Relaxed structures from a DFT study of interstitial H near the interface of amorphous HfO2 on amorphous InGaZn4O7

They can include metastable forms and reference structures, such as a clean host or a free molecule. Learned potentials proposed many of the starting structures, and made any amorphous part.

A periodic cell (Ga11HHf40In11O157Zn44, charge +1), relaxed in r2SCAN:
264
Lattice="11 0 0 0 11 0 0 0 26.5684" pbc="T T T"
O 4.394 8.637 0.136
O 10.945 7.138 0.56
O 2.947 6.507 0.653
In 1.447 2.545 0.846
O 6.791 9.002 0.883
O 9.713 9.525 0.859
Zn 7.324 7.134 1.095
Zn 0.162 10.803 1.052
O 6.169 5.573 1.316
Zn 5.893 1.822 1.42
Zn 2.835 8.4 1.384
O 5.15 0.009 1.518
O 1.294 4.511 1.489
O 1.837 9.976 1.579
In 7.994 10.556 1.562
Zn 4.408 6.032 1.933
O 10.846 1.6 2.031
Zn 10.13 7.961 2.146
Zn 3.313 0.092 2.166
O 7.792 1.474 2.325
Zn 5.54 9.189 2.443
O 2.606 1.894 2.489
O 5.394 3.27 2.587
O 8.891 4.162 2.696
Zn 6.917 4.399 2.695
Ga 9.293 2.397 2.774
O 8.41 7.284 2.789
O 4.256 7.848 2.834
Zn 1.471 5.211 3.233
O 3.454 5.478 3.626
O 7.034 9.983 3.553
Zn 0.98 1.885 3.725
In 3.724 3.251 3.732
O 0.111 6.536 3.696
O 10.245 9.221 3.881
O 3.986 10.605 4.019
In 9.029 5.745 4.136
Zn 5.788 0.263 4.358
Zn 8.168 8.695 4.411
O 9.965 1.927 4.521
O 1.717 3.575 4.469
Ga 3.715 7.135 4.512
O 7.07 4.923 4.632
Ga 0.423 8.04 4.692
O 2.219 8.36 4.666
Zn 10.116 10.983 4.686
O 5.014 2.081 5.019
O 1.254 0.301 5.096
Ga 2.754 10.074 5.191
Zn 6.347 3.387 5.449
O 8.255 7.244 5.684
O 5.044 7.414 5.744
Zn 1.008 4.722 5.95
O 10.015 5.005 5.892
O 8.793 10.512 6.026
Zn 9.544 3.1 6.108
Zn 6.495 6.146 6.119
O 2.333 6.077 6.421
O 5.972 10.885 6.377
O 10.9 8.133 6.505
Ga 1.132 1.355 6.641
Zn 4.628 1.335 6.744
O 7.739 2.489 6.745
Zn 5.45 9.014 6.774
Ga 7.612 0.596 6.933
O 0.432 3.008 6.938
O 5.326 4.466 6.873
O 3.37 9.491 6.893
H 0.576 8.355 7.192
O 2.813 1.112 7.377
In 9.372 6.573 7.364
Zn 9.838 9.77 7.45
Zn 3.662 5.124 7.479
Zn 2.536 7.652 7.583
O 0.044 0.312 7.711
O 7.545 5.559 7.968
In 6.563 3.648 8.431
O 6.378 8.384 8.397
O 5.215 2 8.49
Ga 2.655 10.453 8.45
O 1.458 8.996 8.638
O 7.755 0.267 8.731
Zn 0.617 3.905 8.728
O 10.615 5.564 8.727
O 9.394 8.404 8.74
O 2.592 4.126 8.916
O 3.715 6.873 8.94
Zn 3.302 2.329 9.226
Ga 0.219 0.944 9.445
Zn 5.739 0.558 9.637
Zn 4.713 8.424 9.573
O 4.175 10.266 9.597
In 6.689 6.448 9.65
O 2.021 0.736 9.806
O 10.671 2.609 9.832
In 7.718 9.34 9.861
O 5.358 4.835 10.055
In 0.014 8.925 10.261
Zn 8.278 1.349 10.429
O 7.378 3.103 10.4
O 10.126 10.836 10.364
In 3.325 5.478 10.489
Ga 10.278 5.917 10.479
O 8.424 6.114 10.875
O 6.101 7.992 10.932
O 4.078 2.064 11.034
O 0.592 7.088 11.006
O 6.899 10.984 11.083
Zn 5.595 3.308 11.392
O 8.982 8.838 11.505
In 3.319 10.973 11.545
Zn 8.411 4.266 11.639
O 10.419 4.554 11.73
Zn 10.768 2.632 11.797
O 1.588 9.747 11.849
O 2.29 4.569 12.083
O 3.732 6.867 12.12
Zn 2.076 7.922 12.175
Zn 9.464 10.601 12.242
O 9.093 1.569 12.285
Zn 2.753 2.648 12.41
Zn 8.3 7.38 12.564
O 4.717 9.736 12.572
Ga 5.161 7.94 12.661
Zn 6.384 10.768 12.949
O 1.024 1.795 12.962
Zn 0.556 5.431 13.092
O 5.144 3.994 13.168
O 6.563 6.996 13.446
O 3.707 0.934 13.457
O 8.178 4.08 13.554
Zn 3.488 5.11 13.619
Zn 1.044 10.86 13.704
O 6.54 1.605 13.766
O 1.388 7.099 13.77
Ga 8.278 2.25 13.864
O 9.562 6.639 13.878
O 10.23 9.954 13.88
Zn 6.485 5.059 13.997
Zn 10.747 8.103 14.342
O 7.187 9.569 14.266
O 2.954 3.197 14.397
O 10.93 4.244 14.63
Zn 4.08 10.261 14.61
Hf 4.81 2.233 14.682
O 4.535 8.2 14.694
O 2.187 9.704 14.848
Hf 1.142 2.679 14.993
O 9.328 1.505 15.177
Hf 9.285 5.24 15.352
O 3.115 5.75 15.431
Hf 2.581 7.705 15.418
Hf 8.756 10.31 15.374
Hf 6.529 7.826 15.547
O 0.997 0.841 15.597
O 7.276 5.873 15.626
O 4.762 0.677 16.012
O 5.108 3.76 16.033
O 8.48 8.329 16.117
O 8.201 3.733 16.22
O 0.658 7.915 16.158
O 7.534 0.451 16.529
O 10.266 9.979 16.62
O 1.832 3.309 16.808
Hf 1.325 10.271 16.873
O 5.381 6.57 17.009
O 5.878 9.099 17.006
Hf 3.387 4.632 17.122
O 9.824 6.011 17.123
Hf 8.728 2.049 17.227
O 2.92 8.782 17.166
Hf 6.607 4.703 17.38
Hf 10.119 8.016 17.48
Hf 5.846 0.066 17.663
O 1.949 0.696 18.084
O 10.245 3.504 18.068
Hf 4.472 7.92 18.192
O 10.163 1.017 18.287
O 7.245 2.861 18.331
O 2.969 6.232 18.302
Hf 0.906 2.303 18.517
O 4.885 4.268 18.497
O 0.358 9.378 18.643
O 7.686 5.806 18.734
O 8.76 8.664 18.918
O 7.5 0.297 18.994
O 4.731 9.878 18.967
O 5.087 1.492 19.204
O 2.312 3.805 19.214
Hf 9.564 5.104 19.184
O 0.268 6.83 19.306
Hf 9.357 10.605 19.567
O 5.635 7.414 19.83
Hf 4.182 3.232 20.089
Hf 1.837 5.675 20.079
Hf 7.202 1.989 20.316
Hf 7.658 7.69 20.295
O 8.642 3.638 20.384
Hf 1.073 8.777 20.384
O 0.623 2 20.518
O 2.755 7.572 20.597
O 2.39 10.317 20.562
Hf 4.349 10.974 20.552
O 10.941 4.671 20.744
O 8.978 1.121 20.847
O 8.974 6.402 20.935
O 5.892 3.418 21.107
O 10.873 10.348 21.05
O 3.326 1.673 21.183
O 3.567 5.007 21.188
O 8.34 9.52 21.284
O 6.157 0.52 21.428
Hf 10.004 2.743 21.572
Hf 4.682 7.379 21.665
Hf 1.577 0.723 21.837
O 4.702 9.444 21.885
O 10.943 7.991 22.069
O 6.702 7.984 22.16
O 1.399 5.956 22.311
Hf 10.215 5.896 22.462
O 7.85 2.537 22.671
O 5.728 5.887 22.653
Hf 6.582 10.039 22.712
Hf 9.871 9.88 22.841
O 10.834 1.155 22.95
O 1.728 3.274 22.959
Hf 6.535 4.073 22.968
O 1.639 9.729 22.999
Hf 2.953 4.696 23.141
O 10.296 3.944 23.211
O 8.27 5.493 23.438
O 3.555 7.302 23.358
Hf 1.523 7.72 23.472
O 4.617 3.49 23.63
O 8.268 10.89 23.563
O 2.355 1.014 23.781
O 8.821 8.278 23.786
Hf 7.101 7.079 24.093
O 5.711 0.603 24.236
Hf 0.533 2.485 24.484
O 10.951 6.725 24.491
O 6.03 8.893 24.502
Hf 7.755 1.524 24.644
O 10.776 9.68 24.727
Hf 4.049 1.902 24.856
Zn 9.131 4.156 24.904
O 2.455 5.699 24.862
O 7.172 3.589 24.971
Hf 1.828 10.45 24.986
O 9.539 2.107 25.111
O 5.591 6.128 25.262
O 2.139 8.434 25.295
Hf 3.913 7.187 25.457
O 2.384 2.929 25.59
Hf 9.838 8.11 25.634
O 3.645 0.039 25.769
O 10.979 4.116 25.759
O 8.183 7.003 25.912
Hf 5.551 10.209 26.043
O 0.813 0.89 26.059
O 7.262 0.433 26.322
Zn 5.9 4.416 26.261
O 5.088 2.63 26.385
Hf 1.083 5.664 26.403

A periodic cell (Ga11HHf40In11O157Zn44, charge +1), relaxed in r2SCAN:
264
Lattice="11 0 0 0 11 0 0 0 26.5684" pbc="T T T"
O 4.401 8.626 0.111
O 10.942 7.109 0.531
O 2.949 6.495 0.652
O 9.72 9.503 0.847
In 1.47 2.505 0.856
O 6.798 9.001 0.876
Zn 7.299 7.123 1.08
Zn 0.174 10.775 1.061
O 6.165 5.551 1.313
Zn 5.877 1.813 1.425
Zn 2.845 8.399 1.351
O 5.141 -0.001 1.52
O 1.32 4.477 1.481
In 8.01 10.551 1.549
O 1.841 9.957 1.62
Zn 4.398 5.995 1.924
O 10.848 1.583 2.033
Zn 10.087 7.905 2.1
Zn 3.318 0.071 2.21
O 7.783 1.467 2.313
Zn 5.568 9.203 2.44
O 2.606 1.873 2.525
O 5.357 3.268 2.581
O 8.874 4.141 2.697
Zn 6.9 4.369 2.695
Ga 9.29 2.379 2.768
O 8.381 7.265 2.787
O 4.294 7.844 2.784
Zn 1.47 5.19 3.223
O 3.439 5.497 3.65
O 0.087 6.508 3.597
O 7.063 9.986 3.56
Zn 0.969 1.874 3.735
In 3.721 3.244 3.768
O 10.227 9.221 3.857
O 4.006 10.557 4.048
In 8.998 5.726 4.132
Zn 5.802 0.246 4.376
Ga 3.748 7.191 4.445
Zn 8.171 8.678 4.425
O 9.958 1.899 4.518
O 1.711 3.575 4.488
O 7.037 4.888 4.633
Ga 0.423 8.018 4.565
O 2.22 8.351 4.639
Zn 10.117 10.965 4.709
O 5.016 2.053 5.03
O 1.265 0.294 5.108
Ga 2.75 10.058 5.217
Zn 6.352 3.351 5.48
O 8.188 7.212 5.678
O 5.001 7.41 5.752
O 9.972 4.971 5.874
Zn 0.965 4.689 5.969
Zn 9.524 3.068 6.111
Zn 6.439 6.117 6.101
O 8.917 10.4 6.122
O 10.963 7.854 6.391
O 6.029 10.853 6.382
Ga 1.167 1.364 6.647
O 2.121 6.128 6.606
O 7.741 2.427 6.736
H 0.692 7.254 6.69
Zn 4.678 1.302 6.772
Zn 5.441 8.999 6.788
Ga 7.698 0.512 6.949
O 0.414 2.991 6.95
O 5.256 4.47 6.872
O 3.352 9.506 6.926
O 2.845 1.141 7.389
In 9.301 6.537 7.358
Zn 10.173 9.609 7.431
Zn 3.611 5.205 7.492
O 0.114 0.301 7.725
Zn 2.45 7.749 7.728
O 7.49 5.54 7.973
In 6.52 3.653 8.442
O 6.39 8.38 8.404
O 5.215 1.997 8.516
Ga 2.67 10.514 8.489
Zn 0.604 3.901 8.744
O 10.568 5.537 8.714
O 9.445 8.363 8.722
O 7.735 0.276 8.758
O 1.476 9.095 8.769
O 2.573 4.146 8.942
O 3.719 6.901 8.957
Zn 3.32 2.368 9.249
Ga 0.229 0.941 9.461
Zn 4.731 8.456 9.592
O 4.197 10.3 9.618
Zn 5.781 0.559 9.661
In 6.671 6.454 9.667
O 2.035 0.799 9.843
O 10.639 2.598 9.832
In 7.774 9.346 9.823
O 5.343 4.842 10.069
In 0.019 8.933 10.328
Zn 8.3 1.372 10.43
O 7.371 3.113 10.406
O 10.118 10.844 10.371
In 3.311 5.496 10.503
Ga 10.274 5.927 10.465
O 8.42 6.12 10.872
O 6.113 8.009 10.943
O 0.618 7.069 10.997
O 4.089 2.089 11.061
O 6.949 10.974 11.107
Zn 5.604 3.321 11.413
O 9.008 8.828 11.495
Zn 8.416 4.272 11.638
In 3.323 10.998 11.561
O 10.419 4.562 11.72
Zn 10.769 2.641 11.799
O 1.59 9.767 11.886
O 2.287 4.587 12.103
O 3.739 6.882 12.128
Zn 2.09 7.938 12.187
Zn 9.425 10.614 12.245
O 9.096 1.587 12.298
Zn 2.752 2.668 12.418
Zn 8.297 7.381 12.557
O 4.719 9.752 12.578
Ga 5.168 7.956 12.665
O 1.027 1.81 12.965
Zn 6.388 10.78 12.954
Zn 0.557 5.444 13.082
O 5.145 4.008 13.185
O 3.705 0.942 13.476
O 6.566 7.007 13.45
O 8.18 4.094 13.556
Zn 3.491 5.121 13.633
Zn 1.038 10.867 13.705
O 6.539 1.618 13.773
O 1.385 7.114 13.772
Ga 8.277 2.264 13.873
O 9.56 6.647 13.876
O 10.218 9.964 13.875
Zn 6.489 5.072 14.001
Zn 10.741 8.114 14.342
O 7.186 9.575 14.271
O 2.955 3.207 14.407
O 10.931 4.254 14.627
Zn 4.08 10.269 14.618
Hf 4.809 2.241 14.69
O 4.533 8.21 14.697
O 2.185 9.715 14.861
Hf 1.139 2.688 14.992
O 9.328 1.514 15.184
Hf 9.286 5.246 15.348
O 3.112 5.761 15.44
Hf 2.577 7.714 15.421
Hf 8.754 10.319 15.375
Hf 6.529 7.833 15.548
O 0.991 0.85 15.599
O 7.277 5.881 15.631
O 4.762 0.686 16.021
O 5.107 3.768 16.043
O 8.479 8.335 16.117
O 8.2 3.739 16.221
O 0.654 7.921 16.157
O 7.531 0.459 16.529
O 10.263 9.984 16.62
O 1.828 3.316 16.81
Hf 1.321 10.278 16.873
O 5.382 6.575 17.01
O 5.877 9.105 17.007
Hf 3.386 4.636 17.126
O 9.822 6.013 17.123
Hf 8.727 2.055 17.231
O 2.913 8.784 17.173
Hf 6.606 4.709 17.382
Hf 10.116 8.018 17.477
Hf 5.846 0.071 17.664
O 1.952 0.7 18.083
O 10.244 3.506 18.07
Hf 4.471 7.925 18.19
O 10.165 1.02 18.286
O 7.247 2.873 18.337
O 2.97 6.235 18.308
Hf 0.908 2.305 18.514
O 4.887 4.276 18.502
O 0.351 9.381 18.643
O 7.686 5.82 18.742
O 8.755 8.666 18.914
O 7.505 0.306 18.991
O 4.735 9.879 18.969
O 5.088 1.494 19.204
O 2.316 3.805 19.214
Hf 9.567 5.106 19.185
O 0.269 6.83 19.303
Hf 9.359 10.605 19.561
O 5.629 7.409 19.826
Hf 4.184 3.232 20.087
Hf 1.838 5.675 20.078
Hf 7.206 1.99 20.319
Hf 7.657 7.677 20.281
O 8.644 3.639 20.388
Hf 1.074 8.778 20.38
O 0.627 2.001 20.516
O 2.752 7.571 20.603
O 2.392 10.318 20.555
Hf 4.351 10.973 20.554
O 10.945 4.668 20.74
O 8.982 1.12 20.846
O 8.978 6.401 20.935
O 10.875 10.348 21.046
O 5.893 3.417 21.109
O 3.329 1.673 21.185
O 3.57 5.007 21.186
O 8.339 9.518 21.28
O 6.16 0.517 21.426
Hf 10.009 2.741 21.569
Hf 4.682 7.373 21.66
Hf 1.579 0.721 21.832
O 4.705 9.438 21.882
O 6.704 7.974 22.148
O 10.948 7.99 22.059
O 1.401 5.949 22.308
Hf 10.216 5.891 22.463
O 7.847 2.529 22.669
O 5.728 5.882 22.654
Hf 6.59 10.027 22.698
Hf 9.87 9.874 22.829
O 10.836 1.148 22.948
O 1.727 3.266 22.961
Hf 6.535 4.067 22.969
O 1.652 9.722 22.989
Hf 2.953 4.688 23.135
O 10.295 3.938 23.209
O 8.267 5.482 23.436
O 3.556 7.291 23.357
Hf 1.525 7.716 23.46
O 4.616 3.484 23.632
O 8.269 10.88 23.561
O 2.355 1.009 23.778
O 8.825 8.262 23.768
Hf 7.101 7.072 24.083
O 5.709 0.6 24.235
Hf 0.531 2.474 24.487
O 10.951 6.713 24.468
O 6.045 8.892 24.492
Hf 7.755 1.515 24.638
O 10.78 9.667 24.71
Hf 4.049 1.892 24.851
Zn 9.129 4.146 24.899
O 2.458 5.679 24.862
O 7.173 3.578 24.97
Hf 1.831 10.439 24.974
O 9.54 2.093 25.108
O 5.594 6.119 25.26
O 2.136 8.423 25.291
Hf 3.912 7.168 25.449
O 2.379 2.913 25.595
Hf 9.842 8.094 25.612
O 3.644 0.028 25.764
O 10.97 4.106 25.753
O 8.18 7.001 25.905
Hf 5.553 10.203 26.032
O 0.816 0.865 26.064
O 7.263 0.423 26.316
Zn 5.899 4.402 26.255
O 5.083 2.618 26.385
Hf 1.088 5.633 26.4

A periodic cell (Ga11HHf40In11O157Zn44, charge +1), relaxed in r2SCAN:
264
Lattice="11 0 0 0 11 0 0 0 26.5684" pbc="T T T"
O 4.421 8.632 0.057
O 2.971 6.482 0.612
O 10.97 7.124 0.576
In 1.487 2.529 0.843
O 6.827 8.995 0.842
O 9.738 9.506 0.887
Zn 0.168 10.802 1.038
Zn 7.349 7.12 1.097
O 6.2 5.545 1.311
Zn 2.835 8.399 1.258
Zn 5.899 1.814 1.41
O 5.168 -0.001 1.498
O 1.34 4.499 1.461
O 1.853 9.966 1.527
In 8.017 10.553 1.545
Zn 4.41 5.957 1.865
O 10.865 1.589 2.023
Zn 3.333 0.052 2.16
Zn 10.174 7.947 2.188
O 7.796 1.472 2.299
Zn 5.598 9.212 2.396
O 2.628 1.853 2.488
O 5.373 3.258 2.581
O 8.899 4.13 2.698
Zn 6.922 4.351 2.692
O 4.315 7.85 2.666
Ga 9.306 2.366 2.776
O 8.43 7.27 2.788
Zn 1.489 5.217 3.194
O 7.071 9.976 3.548
O 3.461 5.504 3.624
Zn 0.993 1.808 3.711
In 3.723 3.226 3.743
O 0.114 6.47 3.739
O 10.301 9.155 3.934
O 3.983 10.475 3.994
In 9.005 5.713 4.129
Ga 3.86 7.232 4.319
Zn 5.764 0.209 4.369
O 1.707 3.539 4.414
Zn 8.19 8.69 4.443
O 9.962 1.86 4.518
O 7.045 4.857 4.628
Zn 10.137 10.923 4.736
Ga 0.404 7.94 4.82
O 2.256 8.215 4.755
O 4.97 2.036 5.045
O 1.28 0.273 5.109
Ga 2.746 10.001 5.211
Zn 6.31 3.339 5.479
O 8.214 7.195 5.669
O 5.039 7.408 5.678
Zn 0.851 4.532 5.847
O 9.925 4.921 5.898
H 2.288 6.569 6.012
Zn 9.477 3.01 6.113
Zn 6.489 6.131 6.079
O 8.899 10.372 6.12
O 6.018 10.828 6.347
O 2.092 5.864 6.648
O 0.034 7.886 6.618
Ga 1.157 1.324 6.664
O 7.713 2.39 6.739
Zn 4.621 1.21 6.775
Zn 5.341 8.993 6.778
Ga 7.67 0.468 6.944
O 5.346 4.551 6.903
O 3.411 9.689 6.906
O 0.375 2.948 6.957
In 9.395 6.578 7.335
Zn 10.178 9.544 7.422
O 2.805 1.207 7.46
O 0.087 0.272 7.735
Zn 3.746 5.25 7.663
O 7.67 5.474 8.026
Zn 1.476 7.261 8.175
In 6.585 3.614 8.42
O 6.288 8.278 8.352
O 5.228 1.99 8.484
Ga 2.629 10.417 8.489
Zn 0.663 3.907 8.724
O 10.909 5.76 8.709
O 7.661 0.23 8.754
O 9.362 8.373 8.793
O 3.378 6.853 8.946
O 1.378 9.074 8.886
O 2.609 4.124 8.958
Zn 3.303 2.315 9.209
Ga 0.22 0.95 9.454
Zn 4.584 8.312 9.478
Zn 5.71 0.53 9.642
In 6.741 6.44 9.626
O 4.166 10.214 9.623
O 10.694 2.64 9.809
In 7.662 9.325 9.827
O 2.011 0.726 9.858
O 5.347 4.875 10.019
Zn 8.253 1.332 10.441
O 7.375 3.11 10.407
In 10.911 9.026 10.434
O 10.047 10.953 10.412
Ga 10.314 5.962 10.464
In 3.32 5.453 10.556
O 8.466 6.134 10.861
O 6.046 7.985 10.867
O 4.075 2.083 11.031
O 0.567 7.155 11.057
O 6.881 10.987 11.113
Zn 5.591 3.317 11.376
O 8.928 8.898 11.53
In 3.31 10.97 11.546
Zn 8.438 4.27 11.627
O 10.439 4.575 11.69
Zn 10.768 2.642 11.78
O 1.553 9.788 11.944
O 2.272 4.573 12.136
O 3.719 6.893 12.118
Zn 2.077 7.954 12.193
O 9.069 1.638 12.312
Zn 9.355 10.672 12.298
Zn 2.753 2.64 12.42
Zn 8.312 7.393 12.564
Ga 5.169 7.952 12.612
O 4.704 9.738 12.594
O 1.011 1.817 12.969
Zn 6.36 10.796 12.971
Zn 0.546 5.451 13.097
O 5.132 4.014 13.155
O 6.565 7.024 13.418
O 3.717 0.944 13.453
O 8.175 4.122 13.546
Zn 3.474 5.093 13.664
Zn 1.029 10.866 13.71
O 6.54 1.633 13.793
O 1.389 7.116 13.785
Ga 8.27 2.296 13.899
O 9.573 6.657 13.866
O 10.2 9.973 13.885
Zn 6.474 5.086 13.971
O 7.17 9.593 14.284
O 2.946 3.19 14.417
Zn 10.748 8.126 14.35
O 10.915 4.256 14.624
Zn 4.073 10.263 14.612
Hf 4.803 2.237 14.697
O 4.528 8.2 14.714
O 2.185 9.718 14.875
Hf 1.119 2.683 14.99
O 9.334 1.531 15.193
Hf 9.272 5.257 15.339
Hf 2.583 7.713 15.426
Hf 8.747 10.319 15.392
O 3.101 5.754 15.455
Hf 6.516 7.843 15.538
O 0.986 0.846 15.603
O 7.261 5.889 15.607
O 4.755 0.682 16.02
O 5.101 3.772 16.039
O 8.479 8.333 16.11
O 8.191 3.745 16.211
O 0.654 7.934 16.164
O 7.527 0.475 16.53
O 10.257 9.987 16.637
O 1.815 3.311 16.808
Hf 1.32 10.273 16.876
O 5.388 6.58 17.014
O 5.883 9.11 17.011
Hf 3.375 4.626 17.134
O 9.814 6.014 17.113
Hf 8.73 2.066 17.235
O 2.912 8.783 17.183
Hf 6.602 4.722 17.374
Hf 10.117 8.015 17.482
Hf 5.846 0.076 17.666
O 1.955 0.694 18.088
O 10.243 3.509 18.067
Hf 4.474 7.93 18.19
O 10.168 1.024 18.288
O 7.251 2.888 18.338
O 2.97 6.234 18.31
Hf 0.908 2.3 18.51
O 4.89 4.279 18.497
O 7.691 5.832 18.739
O 0.358 9.373 18.654
O 8.755 8.674 18.911
O 7.511 0.314 18.99
O 4.737 9.883 18.973
O 5.094 1.497 19.201
O 2.321 3.806 19.202
Hf 9.575 5.111 19.178
O 0.257 6.81 19.284
Hf 9.364 10.609 19.567
O 5.631 7.408 19.823
Hf 4.19 3.233 20.082
Hf 1.839 5.678 20.07
Hf 7.216 2 20.317
Hf 7.662 7.668 20.267
O 8.652 3.647 20.39
Hf 1.086 8.792 20.393
O 0.632 2.001 20.514
O 2.753 7.569 20.605
O 2.403 10.321 20.585
Hf 4.364 10.979 20.56
O 10.95 4.669 20.741
O 8.991 1.129 20.843
O 8.988 6.402 20.929
O 5.899 3.426 21.102
O 10.881 10.352 21.054
O 3.34 1.68 21.184
O 3.563 4.993 21.188
O 8.352 9.521 21.282
O 6.173 0.524 21.424
Hf 10.017 2.748 21.568
Hf 4.695 7.375 21.66
Hf 1.587 0.74 21.844
O 4.734 9.438 21.873
O 6.728 7.961 22.137
O 10.958 7.981 22.066
O 1.405 5.941 22.311
Hf 10.218 5.894 22.457
O 7.851 2.536 22.662
O 5.725 5.886 22.655
Hf 6.632 10.017 22.669
O 1.71 3.224 22.923
Hf 9.905 9.876 22.854
O 10.838 1.146 22.956
Hf 6.535 4.074 22.963
O 1.613 9.722 23.012
Hf 2.931 4.649 23.121
O 10.3 3.944 23.212
O 8.275 5.488 23.423
O 3.57 7.344 23.353
Hf 1.534 7.705 23.471
O 4.615 3.481 23.62
O 8.29 10.884 23.554
O 2.376 0.994 23.782
O 8.852 8.266 23.786
Hf 7.13 7.08 24.087
O 5.722 0.617 24.238
Hf 0.525 2.475 24.49
O 10.965 6.717 24.5
O 6.085 8.904 24.467
Hf 7.763 1.518 24.625
O 2.46 5.695 24.82
O 10.773 9.69 24.758
Hf 4.062 1.892 24.851
Zn 9.133 4.155 24.901
O 7.181 3.582 24.961
Hf 1.839 10.439 24.994
O 9.544 2.104 25.113
O 5.622 6.12 25.257
O 2.131 8.416 25.306
Hf 3.938 7.162 25.416
O 2.386 2.938 25.566
Hf 9.858 8.1 25.651
O 3.66 0.036 25.769
O 10.977 4.117 25.752
O 8.207 6.984 25.909
Hf 5.578 10.21 26.005
O 0.827 0.894 26.056
O 7.285 0.429 26.307
Zn 5.926 4.403 26.253
O 5.087 2.633 26.386
Hf 1.094 5.655 26.375
